Relaxed structures from a DFT study of an O vacancy holding one H in amorphous In-Ga-Zn oxide (In:Ga:Zn = 1:3:2)

They can include metastable forms and reference structures, such as a clean host or a free molecule. Learned potentials proposed many of the starting structures, and made any amorphous part.

A periodic cell (Ga36HIn12O95Zn24, charge +1), relaxed in r2SCAN:
168
Lattice="12.9295 0 0 0 12.9295 0 0 0 12.9295" pbc="T T T"
O 1.711 11.479 0.078
Ga 4.027 6.711 0.155
Ga 1.016 7.639 0.318
O 6.831 1.926 0.369
O 2.092 2.078 0.502
Ga 3.885 1.999 0.624
O 5.523 7.702 0.64
O 4.644 10.498 0.703
O 4.255 0.196 0.891
In 8.284 3.484 0.996
O 6.348 5.057 1.121
O 0.399 6.102 1.08
Ga 7.186 6.785 1.063
Ga 11.02 9.697 1.273
O 3.349 5.662 1.5
In 11.258 6.052 1.484
O 0.179 0.682 1.561
O 7.291 12.184 1.569
O 10.307 12.648 1.563
O 1.49 8.733 1.746
Ga 1.301 10.593 1.657
O 9.142 5.147 1.893
O 12.387 10.802 1.933
Ga 6.833 1.026 1.983
O 4.472 2.975 2.088
O 10.786 7.992 2.054
O 9.355 10.002 2.131
Ga 1.303 1.982 2.166
Ga 4.828 4.774 2.182
Zn 1.53 5.156 2.316
Ga 8.916 11.73 2.351
In 4.956 11.648 2.461
Ga 11.91 12.672 2.542
O 8.259 2.04 2.597
O 7.487 7.671 2.647
O 0.682 3.525 2.838
O 2.66 11.315 2.751
Ga 9.182 8.368 3.131
O 5.66 0.601 3.368
O 11.386 5.188 3.375
Ga 2.154 8.033 3.372
O 3.937 8.357 3.53
O 2.345 1.264 3.58
Zn 5.649 7.534 3.568
O 11.212 1.255 3.712
Zn 4.117 1.953 3.74
Ga 9.414 5.016 3.722
O 5.255 5.58 3.728
Zn 11.969 3.342 3.884
O 1.58 6.368 3.922
Ga 9.367 1.472 4.007
Ga 1.893 12.45 3.983
O 9.077 12.401 4.049
O 5.461 10.674 4.196
O 0.046 12.381 4.153
O 9.584 6.843 4.354
O 9.851 3.388 4.556
O 1.592 9.328 4.557
O 9.095 9.461 4.764
Zn 11.546 6.425 4.871
In 3.643 9.918 4.982
O 7.886 4.898 5.087
Zn 6.968 9.848 5.109
Zn 6.322 1.057 5.268
O 5.046 2.58 5.263
In 5.821 4.451 5.333
O 6.464 7.985 5.326
Ga 12.135 0.659 5.368
O 8.193 1.571 5.506
Zn 7.974 6.831 5.543
O 2.806 11.87 5.487
Ga 9.419 11.468 5.642
O 12.382 2.577 5.693
Ga 1.518 5.752 5.657
O 12.681 5.211 5.951
Zn 0.42 8.998 5.973
Ga 8.514 3.332 6.057
O 2.409 4.222 6.098
O 11.699 7.921 6.166
Ga 10.019 8.721 6.257
O 7.657 11.243 6.269
O 10.691 12.824 6.278
O 0.648 0.502 6.651
In 1.334 2.508 6.783
O 5.023 5.586 6.835
Zn 5.171 7.567 6.775
O 3.899 8.98 6.805
O 1.341 7.283 6.858
O 10.301 10.383 6.92
Ga 1.599 11.863 6.883
Ga 11.623 3.724 7.012
O 5.875 0.53 7.132
O 8.926 7.536 7.099
O 0.346 10.558 7.127
O 7.088 3.578 7.34
O 9.861 2.973 7.352
Zn 3.805 4.084 7.44
Zn 9.729 1.058 7.518
Zn 4.014 0.548 7.744
O 10.863 5.287 7.682
Ga 6.954 12.037 7.73
In 12.523 6.5 7.816
O 3.049 2.249 7.93
Zn 2.592 8.297 8.01
H 1.076 5.094 8.247
In 11.632 11.354 8.221
O 2.742 12.091 8.291
Zn 6.502 2.039 8.425
O 12.835 2.957 8.367
Zn 6.258 5.261 8.436
O 6.178 7.537 8.432
O 8.339 0.043 8.531
Zn 9.382 4.533 8.595
Ga 8.035 7.564 8.677
O 5.883 11.107 8.908
O 10.938 0.488 9.044
O 4.738 4.247 9.195
O 8.015 5.762 9.265
O 3.216 7.041 9.475
Zn 6.039 9.208 9.49
O 4.786 0.978 9.602
O 2.17 9.476 9.609
Ga 0.541 4.354 9.674
O 7.977 9.022 9.74
Ga 1.975 11.33 9.815
O 0.157 11.631 9.833
O 12.686 6.108 9.928
O 10.331 10.909 9.908
In 12.65 1.229 10.021
Ga 9.469 12.527 9.953
Ga 3.625 5.4 10.129
Ga 5.022 12.138 10.141
O 7.125 2.15 10.227
In 3.183 2.271 10.172
O 9.903 3.977 10.374
O 2.267 4.159 10.364
O 10.126 7.442 10.545
O 1.669 0.944 10.694
Ga 3.193 8.436 10.702
O 12.657 3.213 10.99
O 3.46 11.615 10.954
Zn 8.704 2.602 11.1
O 4.891 9.071 11.051
Ga 11.749 6.968 11.237
In 8.899 5.807 11.256
Zn 11.755 11.229 11.337
In 9.087 9.095 11.48
O 8.94 0.165 11.609
Ga 6.109 1.469 11.572
O 5.991 12.575 11.639
O 4.58 5.656 11.685
O 12.027 0.228 11.836
Ga 11.144 3.766 11.756
O 4.611 2.598 11.917
O 7.752 4.214 12.004
Zn 5.849 4.325 12.133
O 12.586 8.215 12.227
O 2.651 7.694 12.329
O 10.991 5.529 12.375
O 7.411 10.018 12.417
O 10.62 10.13 12.481
Zn 7.604 11.915 12.5
Zn 0.954 0.479 12.629
O 8.269 7.241 12.604
Ga 5.741 9.341 12.687
Zn 10.456 0.697 12.85
O 10.03 2.652 12.77
Ga 3.53 11.732 12.797

A periodic cell (Ga36HIn12O95Zn24, charge +1), relaxed in HSE06:
168
Lattice="12.9295 0 0 0 12.9295 0 0 0 12.9295" pbc="T T T"
O 1.719 11.474 0.085
Ga 4.019 6.7 0.157
Ga 1.016 7.645 0.316
O 6.828 1.928 0.375
O 2.095 2.065 0.501
Ga 3.883 1.99 0.622
O 5.508 7.696 0.639
O 4.647 10.507 0.713
O 4.252 0.191 0.889
In 8.296 3.467 0.988
O 6.33 5.061 1.12
O 0.385 6.125 1.093
Ga 7.164 6.78 1.064
Ga 11.01 9.707 1.285
O 3.345 5.658 1.501
In 11.252 6.057 1.49
O 0.179 0.686 1.563
O 7.31 12.188 1.571
O 10.317 12.642 1.568
O 1.49 8.736 1.745
Ga 1.299 10.593 1.658
O 9.14 5.115 1.893
O 12.387 10.801 1.932
Ga 6.842 1.016 1.982
O 10.764 7.991 2.037
O 4.461 2.979 2.076
O 9.359 10.01 2.145
Ga 1.308 1.979 2.162
Ga 4.819 4.773 2.18
Zn 1.517 5.166 2.317
Ga 8.925 11.737 2.36
In 4.929 11.652 2.472
Ga 11.914 12.681 2.542
O 8.27 2.031 2.582
O 7.484 7.669 2.635
O 2.65 11.325 2.747
O 0.686 3.52 2.823
Ga 9.172 8.366 3.128
O 5.659 0.598 3.356
O 11.378 5.189 3.366
Ga 2.152 8.039 3.373
O 3.93 8.364 3.535
O 2.353 1.259 3.566
Zn 5.642 7.533 3.578
O 11.213 1.27 3.708
Zn 4.125 1.956 3.727
Ga 9.409 5.01 3.718
O 5.258 5.575 3.718
Zn 11.976 3.348 3.874
O 1.596 6.373 3.927
Ga 9.371 1.486 4.005
Ga 1.889 12.456 3.984
O 0.043 12.396 4.148
O 9.086 12.41 4.051
O 5.441 10.676 4.195
O 9.579 6.83 4.34
O 9.843 3.395 4.558
O 1.592 9.324 4.561
O 9.081 9.444 4.757
Zn 11.527 6.427 4.876
In 3.637 9.911 4.989
O 7.883 4.901 5.101
Zn 6.974 9.865 5.099
O 5.058 2.603 5.242
Zn 6.317 1.074 5.273
In 5.829 4.465 5.321
O 6.473 7.992 5.32
Ga 12.139 0.679 5.36
O 8.182 1.589 5.483
Zn 7.993 6.847 5.548
O 2.796 11.857 5.478
O 12.389 2.591 5.69
Ga 1.51 5.759 5.657
Ga 9.423 11.517 5.658
O 12.678 5.222 5.938
Zn 0.411 9.008 5.975
Ga 8.513 3.331 6.06
O 2.395 4.233 6.112
O 11.689 7.932 6.167
Ga 10.021 8.75 6.251
O 7.668 11.255 6.277
O 10.687 12.871 6.265
O 0.674 0.526 6.617
In 1.33 2.527 6.798
O 5.042 5.586 6.824
Zn 5.197 7.578 6.775
O 3.888 8.96 6.793
O 1.325 7.283 6.863
O 10.333 10.415 6.885
Ga 1.6 11.882 6.877
Ga 11.621 3.729 7
O 5.883 0.539 7.145
O 8.929 7.576 7.106
O 0.352 10.578 7.124
O 9.864 2.982 7.349
O 7.107 3.58 7.357
Zn 3.804 4.1 7.441
Zn 9.767 1.072 7.553
O 10.862 5.297 7.651
Ga 6.965 12.05 7.737
Zn 4.014 0.558 7.755
In 12.523 6.489 7.805
O 3.045 2.257 7.934
Zn 2.598 8.274 8.013
H 1.068 5.1 8.233
In 11.655 11.331 8.237
O 2.74 12.093 8.286
Zn 6.505 2.053 8.434
O 12.827 2.97 8.356
Zn 6.266 5.267 8.43
O 6.193 7.565 8.432
O 8.37 0.028 8.53
Zn 9.395 4.557 8.591
Ga 8.042 7.582 8.683
O 5.899 11.125 8.919
O 10.966 0.47 9.056
O 4.74 4.265 9.19
O 8.02 5.782 9.265
O 3.214 7.027 9.488
Zn 6.059 9.223 9.515
O 4.77 0.98 9.612
O 2.191 9.463 9.608
Ga 0.529 4.346 9.668
O 7.993 9.015 9.775
Ga 1.988 11.306 9.802
O 0.178 11.601 9.837
O 12.657 6.087 9.91
O 10.365 10.893 9.883
Ga 9.487 12.495 9.948
In 12.645 1.218 10.047
Ga 3.62 5.388 10.138
Ga 5.019 12.145 10.145
O 7.129 2.117 10.239
In 3.168 2.263 10.169
O 2.26 4.146 10.342
O 9.894 4.003 10.378
O 10.117 7.424 10.58
O 1.655 0.961 10.693
Ga 3.197 8.422 10.707
O 12.631 3.204 10.974
O 3.458 11.617 10.953
Zn 8.69 2.633 11.092
O 4.886 9.068 11.06
Ga 11.75 6.95 11.235
In 8.887 5.803 11.255
Zn 11.763 11.192 11.332
In 9.066 9.048 11.533
O 8.952 0.097 11.604
Ga 6.106 1.46 11.585
O 5.985 12.572 11.642
O 4.564 5.639 11.695
O 12.027 0.2 11.836
Ga 11.133 3.769 11.755
O 4.608 2.584 11.917
O 7.747 4.219 12.016
Zn 5.837 4.312 12.154
O 12.621 8.198 12.18
O 2.654 7.69 12.335
O 11.002 5.519 12.391
O 7.396 9.994 12.435
O 10.617 10.088 12.482
Zn 7.592 11.892 12.503
Zn 0.951 0.464 12.635
O 8.251 7.217 12.607
O 10.017 2.637 12.742
Ga 5.723 9.334 12.7
Zn 10.446 0.671 12.836
Ga 3.531 11.726 12.797
